Relaxed surfaces of Sc3B3N (P-3m1)

Miller indices refer to the conventional cell with roughly a = 3.1 Å, c = 18.3 Å. A slab's termination, or an adsorbate's site, needn't be the most stable one. Unless it was free, the lattice is the bulk crystal's, which may come from another functional.

A (0001) slab (6 B, 2 N and 6 Sc atoms), relaxed in PBEsol:
14
Lattice="3.1381 0 0 -1.569 2.7177 0 0 0 30.4493" pbc="T T F"
Sc 1.569 0.906 7.432
B 0 0 9.117
B 0 1.812 9.078
Sc 1.569 0.906 10.932
N 0 1.812 12.163
Sc 0 0 13.446
B 1.569 0.906 15.202
B 0 1.812 15.248
Sc 0 0 17.003
N 1.569 0.906 18.286
Sc 0 1.812 19.518
B 0 0 21.333
B 1.569 0.906 21.371
Sc 0 1.812 23.017
